Relaxed structures: Cmc21 Ag2GeS3(100) on Fm-3m Cs2ZrCl6(111)

2 cells of Ag2GeS3(100) on 2 of Cs2ZrCl6(111), with [010] along [10-1]; the film is strained by +4.3% and −1.8% in the plane and −2.2% along its normal. The learned potential PET-MAD placed the film on the substrate, for up to three pairs of terminations. DFT then relaxed up to 6 Å on each side of the interface, with the rest of the substrate held and the rest of the film rigid, and the same atoms of each slab alone.

The interface (32 Ag, 48 Cl, 16 Cs, 16 Ge, 48 S and 8 Zr atoms), relaxed in r2SCAN+rVV10:
168
Lattice="7.2954 0 0 0 12.636 0 0 0 60.48" pbc="T T F"
Cl 1.757 1.02 7.843
Cl 5.531 1.021 7.845
Cl 3.645 4.29 7.84
Cl 1.884 7.339 7.845
Cl 5.405 7.338 7.843
Cl 7.293 10.608 7.84
Cs 0.005 4.214 7.893
Cs 3.652 10.532 7.893
Zr 7.293 0.004 9.235
Zr 3.646 6.322 9.235
Cl 7.293 2.005 10.702
Cl 1.91 5.316 10.697
Cl 5.38 5.317 10.697
Cl 3.645 8.323 10.702
Cl 1.732 11.636 10.697
Cl 5.558 11.634 10.697
Cs 3.651 2.111 10.802
Cs 0.003 8.429 10.802
Cs 0 0 13.785
Cl 3.648 0.086 13.846
Cl 1.898 3.116 13.846
Cl 5.397 3.116 13.846
Cs 3.648 6.318 13.785
Cl 0 6.404 13.846
Cl 1.75 9.434 13.846
Cl 5.546 9.434 13.846
Zr 3.648 2.106 15.274
Zr 0 8.424 15.274
Cl 1.898 1.096 16.703
Cl 5.397 1.096 16.703
Cl 3.648 4.127 16.703
Cl 1.75 7.414 16.703
Cl 5.546 7.414 16.703
Cl 0 10.444 16.703
Cs 0 4.212 16.763
Cs 3.648 10.53 16.763
Cs 3.648 2.106 19.742
Cs 0 8.424 19.742
Cl 0 2.192 19.802
Cl 1.75 5.222 19.802
Cl 5.546 5.222 19.802
Cl 3.648 8.51 19.802
Cl 1.898 11.54 19.802
Cl 5.397 11.54 19.802
Zr 0 4.212 21.231
Zr 3.648 10.53 21.231
Cs 0 0 22.72
Cl 1.75 3.202 22.66
Cl 5.546 3.202 22.66
Cl 0 6.232 22.66
Cs 3.648 6.318 22.72
Cl 1.898 9.52 22.66
Cl 5.397 9.52 22.66
Cl 3.648 12.55 22.66
Cs 0.003 4.183 25.702
Cs 3.667 10.535 25.7
Cl 1.73 1.007 25.775
Cl 5.554 0.973 25.797
Cl 3.616 4.312 25.764
Cl 1.907 7.328 25.814
Cl 5.407 7.332 25.785
Cl 0.043 10.602 25.797
Zr 3.675 6.314 27.222
Zr 0.01 12.613 27.26
Cs 3.635 2.088 28.577
Cl 5.428 5.23 28.569
Cl 5.575 11.537 28.63
Cl 1.842 11.645 28.619
Cl 7.278 2.001 28.651
Cl 1.929 5.334 28.683
Cl 3.683 8.345 28.658
Cs 0.001 8.393 28.707
S 1.662 3.627 31.625
S 5.053 6.912 31.636
S 1.495 10.006 31.64
S 4.844 0.647 31.715
Ag 3.077 5.554 31.768
Ag 3.447 8.653 31.895
Ag 2.952 11.861 31.97
Ag 3.899 2.83 32.455
S 0.65 0.839 33.47
Ge 0.737 3.149 33.545
S 0.669 7.176 33.547
S 5.845 10.336 33.491
Ge 5.831 0.015 33.563
S 5.924 4.031 33.614
Ge 5.859 6.361 33.602
Ge 0.656 9.488 33.604
Ag 2.328 6.224 35.25
Ag 4.216 9.41 35.245
Ag 2.311 12.573 35.21
S 4.74 0.543 35.383
Ag 4.188 3.021 35.377
S 1.814 3.73 35.355
S 4.721 6.905 35.375
S 1.802 10.071 35.362
S 1.066 0.538 37.436
S 5.511 3.691 37.445
S 1.066 6.856 37.436
S 5.511 10.009 37.445
Ag 5.946 6.177 37.548
Ag 5.946 12.495 37.548
Ag 0.625 3.045 37.559
Ag 0.625 9.363 37.559
Ge 2.115 0.036 39.27
S 4.254 0.864 39.271
Ge 4.447 3.171 39.271
S 2.314 4.035 39.267
Ge 2.115 6.354 39.27
S 4.254 7.182 39.271
Ge 4.447 9.489 39.271
S 2.314 10.352 39.267
Ag 0.631 3.055 40.978
Ag 5.949 6.17 40.982
Ag 0.631 9.373 40.978
Ag 5.949 12.488 40.982
S 1.06 0.547 41.099
S 5.514 3.684 41.098
S 1.06 6.865 41.099
S 5.514 10.002 41.098
S 4.714 0.538 43.16
S 1.863 3.691 43.169
S 4.714 6.856 43.16
S 1.863 10.009 43.169
Ag 4.273 3.045 43.283
Ag 2.299 6.177 43.272
Ag 4.273 9.363 43.283
Ag 2.299 12.495 43.272
Ge 5.763 0.036 44.994
S 0.606 0.864 44.995
Ge 0.799 3.171 44.995
S 5.962 4.035 44.991
Ge 5.763 6.354 44.994
S 0.606 7.182 44.995
Ge 0.799 9.489 44.995
S 5.962 10.352 44.991
Ag 4.279 3.055 46.702
Ag 2.302 6.17 46.706
Ag 4.279 9.373 46.702
Ag 2.302 12.488 46.706
S 4.708 0.547 46.823
S 1.866 3.684 46.822
S 4.708 6.865 46.823
S 1.866 10.002 46.822
S 1.151 0.591 48.909
S 5.438 3.757 48.911
Ag 6.059 6.222 48.94
S 1.151 6.909 48.909
S 5.438 10.075 48.911
Ag 6.059 12.54 48.94
Ag 0.522 3.049 48.954
Ag 0.522 9.367 48.954
S 4.311 0.882 50.711
S 2.266 4.039 50.719
S 4.311 7.2 50.711
S 2.266 10.357 50.719
Ge 2.185 0.036 50.759
Ge 4.396 3.2 50.755
Ge 2.185 6.354 50.759
Ge 4.396 9.518 50.755
Ag 0.242 2.794 51.956
Ag 6.329 5.97 51.958
Ag 0.242 9.112 51.956
Ag 6.329 12.288 51.958
S 1.209 0.601 52.614
S 5.376 3.764 52.608
S 1.209 6.919 52.614
S 5.376 10.082 52.608

The strained slab of Cmc21 Ag2GeS3(100) alone (32 Ag, 16 Ge and 48 S atoms), relaxed in r2SCAN+rVV10:
96
Lattice="7.2954 0 0 0 12.636 0 0 0 34.56" pbc="T T F"
S 4.841 0.563 6.796
S 1.738 3.729 6.803
S 4.841 6.881 6.796
S 1.738 10.047 6.803
Ag 3.891 2.747 7.494
Ag 2.675 5.926 7.497
Ag 3.891 9.065 7.494
Ag 2.675 12.244 7.497
Ge 5.826 0.02 8.652
S 0.656 0.856 8.688
Ge 0.75 3.182 8.655
S 5.918 4.013 8.683
Ge 5.826 6.338 8.652
S 0.656 7.174 8.688
Ge 0.75 9.5 8.655
S 5.918 10.332 8.683
S 4.776 0.569 10.499
Ag 4.203 3.063 10.463
S 1.797 3.722 10.505
Ag 2.377 6.213 10.47
S 4.776 6.887 10.499
Ag 4.203 9.382 10.463
S 1.797 10.04 10.505
Ag 2.377 12.531 10.47
S 1.059 0.521 12.587
S 5.504 3.674 12.595
S 1.059 6.839 12.587
S 5.504 9.992 12.595
Ag 0.618 3.027 12.709
Ag 5.94 6.16 12.699
Ag 0.618 9.345 12.709
Ag 5.94 12.478 12.699
Ge 2.108 0.019 14.421
S 4.247 0.847 14.421
Ge 4.441 3.154 14.422
S 2.307 4.017 14.417
Ge 2.108 6.337 14.421
S 4.247 7.165 14.421
Ge 4.441 9.472 14.422
S 2.307 10.335 14.417
Ag 0.625 3.038 16.128
Ag 5.943 6.152 16.133
Ag 0.625 9.356 16.128
Ag 5.943 12.47 16.133
S 1.053 0.529 16.249
S 5.507 3.666 16.248
S 1.053 6.847 16.249
S 5.507 9.984 16.248
S 4.707 0.521 18.311
S 1.857 3.674 18.319
S 4.707 6.839 18.311
S 1.857 9.992 18.319
Ag 4.266 3.027 18.433
Ag 2.292 6.16 18.423
Ag 4.266 9.345 18.433
Ag 2.292 12.478 18.423
Ge 5.756 0.019 20.145
S 0.599 0.847 20.145
Ge 0.793 3.154 20.146
S 5.955 4.017 20.141
Ge 5.756 6.337 20.145
S 0.599 7.165 20.145
Ge 0.793 9.472 20.146
S 5.955 10.335 20.141
Ag 4.272 3.038 21.852
Ag 2.295 6.152 21.857
Ag 4.272 9.356 21.852
Ag 2.295 12.47 21.857
S 4.701 0.529 21.973
S 1.859 3.666 21.972
S 4.701 6.847 21.973
S 1.859 9.984 21.972
S 1.144 0.573 24.06
Ag 0.515 3.032 24.104
S 5.431 3.74 24.061
Ag 6.053 6.205 24.09
S 1.144 6.891 24.06
Ag 0.515 9.35 24.104
S 5.431 10.058 24.061
Ag 6.053 12.523 24.09
Ge 2.178 0.018 25.909
S 4.304 0.865 25.862
Ge 4.39 3.182 25.906
S 2.26 4.021 25.869
Ge 2.178 6.336 25.909
S 4.304 7.183 25.862
Ge 4.39 9.501 25.906
S 2.26 10.339 25.869
Ag 0.236 2.776 27.107
Ag 6.322 5.952 27.108
Ag 0.236 9.094 27.107
Ag 6.322 12.27 27.108
S 1.202 0.584 27.764
S 5.369 3.747 27.759
S 1.202 6.902 27.764
S 5.369 10.065 27.759
